Relaxed surfaces of CsB24Ti24N8O8 (P-6m2)

Miller indices refer to the conventional cell with roughly a = 6.0 Å, c = 21.6 Å. A slab's termination, or an adsorbate's site, needn't be the most stable one. Unless it was free, the lattice is the bulk crystal's, which may come from another functional.

A (11-20) slab (96 B, 4 Cs, 32 N, 32 O and 96 Ti atoms), relaxed in r2SCAN+rVV10 with the first 130 atoms held:
260
Lattice="10.3929 0 0 0 21.6806 0 0 0 26.8881" pbc="T T F"
B 0.866 0 11.198
B 2.598 0 11.198
B 6.063 0 11.198
B 7.795 0 11.198
Ti 4.33 1.613 11.198
Ti 9.527 1.613 11.198
B 0.866 3.227 11.198
B 2.598 3.197 11.198
B 6.063 3.227 11.198
B 7.795 3.197 11.198
Ti 4.33 4.847 11.197
Ti 9.526 4.847 11.199
N 2.601 6.111 11.193
N 7.797 6.111 11.202
Ti 0.87 7.275 11.205
Ti 6.067 7.275 11.19
O 4.334 8.27 11.204
O 9.531 8.27 11.191
O 4.334 13.41 11.204
O 9.531 13.41 11.191
Ti 0.87 14.405 11.205
Ti 6.067 14.405 11.19
N 2.601 15.57 11.193
N 7.797 15.57 11.202
Ti 4.33 16.834 11.197
Ti 9.526 16.834 11.199
B 0.866 18.453 11.198
B 2.598 18.483 11.198
B 6.063 18.453 11.198
B 7.795 18.483 11.198
Ti 4.33 20.068 11.198
Ti 9.527 20.068 11.198
B 0 0 12.698
B 3.464 0 12.698
B 5.196 0 12.698
B 8.661 0 12.698
Ti 1.732 1.613 12.698
Ti 6.929 1.613 12.698
B 0 3.197 12.698
B 3.464 3.227 12.698
B 5.196 3.197 12.698
B 8.661 3.228 12.698
Ti 1.732 4.843 12.698
Ti 6.93 4.847 12.698
N 5.196 6.106 12.698
N 10.388 6.111 12.698
Ti 3.456 7.275 12.698
Ti 8.661 7.32 12.698
O 1.732 8.258 12.698
O 6.921 8.27 12.698
Cs 5.196 10.84 12.698
O 1.732 13.422 12.698
O 6.921 13.41 12.698
Ti 3.456 14.405 12.698
Ti 8.661 14.36 12.698
N 5.196 15.575 12.698
N 10.388 15.57 12.698
Ti 1.732 16.838 12.698
Ti 6.93 16.834 12.698
B 0 18.483 12.698
B 3.464 18.453 12.698
B 5.196 18.483 12.698
B 8.661 18.453 12.698
Ti 1.732 20.068 12.698
Ti 6.929 20.068 12.698
B 0.866 0 14.198
B 2.598 0 14.198
B 6.063 0 14.198
B 7.795 0 14.198
Ti 4.33 1.613 14.198
Ti 9.527 1.613 14.198
B 0.866 3.227 14.198
B 2.598 3.197 14.198
B 6.063 3.227 14.198
B 7.795 3.197 14.198
Ti 4.33 4.847 14.199
Ti 9.526 4.847 14.197
N 2.601 6.111 14.202
N 7.797 6.111 14.194
Ti 0.87 7.275 14.19
Ti 6.067 7.275 14.205
O 4.334 8.27 14.191
O 9.531 8.27 14.204
O 4.334 13.41 14.191
O 9.531 13.41 14.204
Ti 0.87 14.405 14.19
Ti 6.067 14.405 14.205
N 2.601 15.57 14.202
N 7.797 15.57 14.194
Ti 4.33 16.834 14.199
Ti 9.526 16.834 14.197
B 0.866 18.453 14.198
B 2.598 18.483 14.198
B 6.063 18.453 14.198
B 7.795 18.483 14.198
Ti 4.33 20.068 14.198
Ti 9.527 20.068 14.198
B 0 0 15.698
B 3.464 0 15.698
B 5.196 0 15.698
B 8.661 0 15.698
Ti 1.732 1.613 15.698
Ti 6.929 1.613 15.698
B 0 3.197 15.698
B 3.464 3.228 15.698
B 5.197 3.197 15.698
B 8.661 3.227 15.698
Ti 1.733 4.847 15.698
Ti 6.929 4.843 15.698
N 0 6.106 15.698
N 5.191 6.111 15.698
Ti 3.464 7.32 15.698
Ti 8.652 7.275 15.698
O 1.725 8.27 15.698
O 6.929 8.258 15.698
Cs 0 10.84 15.698
O 1.725 13.41 15.698
O 6.929 13.422 15.698
Ti 3.464 14.36 15.698
Ti 8.652 14.405 15.698
N 0 15.575 15.698
N 5.191 15.57 15.698
Ti 1.733 16.834 15.698
Ti 6.929 16.838 15.698
B 0 18.483 15.698
B 3.464 18.453 15.698
B 5.197 18.483 15.698
B 8.661 18.453 15.698
Ti 1.732 20.068 15.698
Ti 6.929 20.068 15.698
O 4.602 8.197 8.143
O 4.602 13.483 8.143
B 0.875 0 8.184
B 2.557 0 8.186
B 6.071 0 8.184
B 7.753 0 8.183
Ti 4.306 1.607 8.169
Ti 9.503 1.604 8.169
B 2.546 3.186 8.206
B 7.741 3.182 8.204
B 0.855 3.262 8.183
B 6.05 3.262 8.185
O 9.809 8.246 8.21
O 9.809 13.434 8.21
B 0.855 18.419 8.183
B 6.05 18.419 8.185
B 2.546 18.494 8.206
B 7.741 18.498 8.204
Ti 4.306 20.073 8.169
Ti 9.503 20.077 8.169
Ti 9.39 4.738 8.274
Ti 4.193 4.754 8.281
N 2.633 6.147 8.301
N 7.827 6.143 8.282
N 2.633 15.533 8.301
N 7.827 15.537 8.282
Ti 4.193 16.927 8.281
Ti 9.39 16.943 8.274
Ti 1.029 7.258 8.429
Ti 6.232 7.278 8.42
Ti 1.029 14.423 8.429
Ti 6.232 14.403 8.42
Ti 3.635 7.416 9.482
Ti 8.815 7.36 9.497
Ti 3.635 14.264 9.482
Ti 8.815 14.321 9.497
N 0.019 6.07 9.631
N 5.216 6.086 9.628
N 0.019 15.611 9.631
N 5.216 15.594 9.628
B 3.454 0 9.66
B 5.186 0 9.656
B 8.65 0 9.66
B 10.383 0 9.656
Ti 1.719 1.61 9.654
Ti 6.914 1.61 9.654
B 3.45 3.2 9.687
B 5.182 3.17 9.673
B 8.646 3.197 9.687
B 10.379 3.168 9.672
Ti 1.735 4.825 9.667
Ti 6.93 4.823 9.661
O 1.826 8.324 9.702
O 7.034 8.307 9.705
O 1.826 13.357 9.702
O 7.034 13.373 9.705
Ti 1.735 16.856 9.667
Ti 6.93 16.858 9.661
B 3.45 18.481 9.687
B 5.182 18.51 9.673
B 8.646 18.483 9.687
B 10.379 18.513 9.672
Ti 1.719 20.071 9.654
Ti 6.914 20.071 9.654
Cs 0.031 10.84 9.92
B 0.855 0 17.235
B 2.587 0 17.238
B 6.051 0 17.235
B 7.784 0 17.238
Ti 4.315 1.608 17.24
Ti 9.512 1.609 17.241
B 0.85 3.198 17.208
B 2.582 3.167 17.222
B 6.046 3.193 17.209
B 7.779 3.163 17.223
Ti 4.326 4.816 17.233
Ti 9.528 4.825 17.231
O 4.443 8.319 17.202
O 9.624 8.33 17.189
Cs 6.232 10.84 17.234
O 4.443 13.362 17.202
O 9.624 13.35 17.189
Ti 4.326 16.864 17.233
Ti 9.528 16.855 17.231
B 0.85 18.483 17.208
B 2.582 18.513 17.222
B 6.046 18.488 17.209
B 7.779 18.518 17.223
Ti 4.315 20.072 17.24
Ti 9.512 20.072 17.241
N 2.619 6.081 17.262
N 7.818 6.054 17.267
N 2.619 15.599 17.262
N 7.818 15.626 17.267
Ti 6.208 7.288 17.384
Ti 1.028 7.375 17.42
Ti 1.028 14.306 17.42
Ti 6.208 14.392 17.384
Ti 3.624 7.265 18.474
Ti 8.804 7.275 18.46
Ti 3.624 14.415 18.474
Ti 8.804 14.405 18.46
Ti 1.593 4.743 18.62
Ti 6.794 4.723 18.63
N 0.02 6.146 18.604
N 5.214 6.122 18.626
N 0.02 15.535 18.604
N 5.214 15.558 18.626
Ti 1.593 16.937 18.62
Ti 6.794 16.958 18.63
B 3.471 0 18.711
B 5.155 0 18.713
B 8.669 0 18.712
B 10.352 0 18.711
Ti 1.708 1.604 18.727
Ti 6.904 1.6 18.726
B 5.141 3.178 18.694
B 10.339 3.184 18.69
B 3.448 3.257 18.712
B 8.649 3.255 18.712
O 2.003 8.194 18.747
O 7.18 8.23 18.679
O 2.003 13.487 18.747
O 7.18 13.451 18.679
B 3.448 18.424 18.712
B 8.649 18.426 18.712
B 5.141 18.503 18.694
B 10.339 18.496 18.69
Ti 1.708 20.077 18.727
Ti 6.904 20.081 18.726
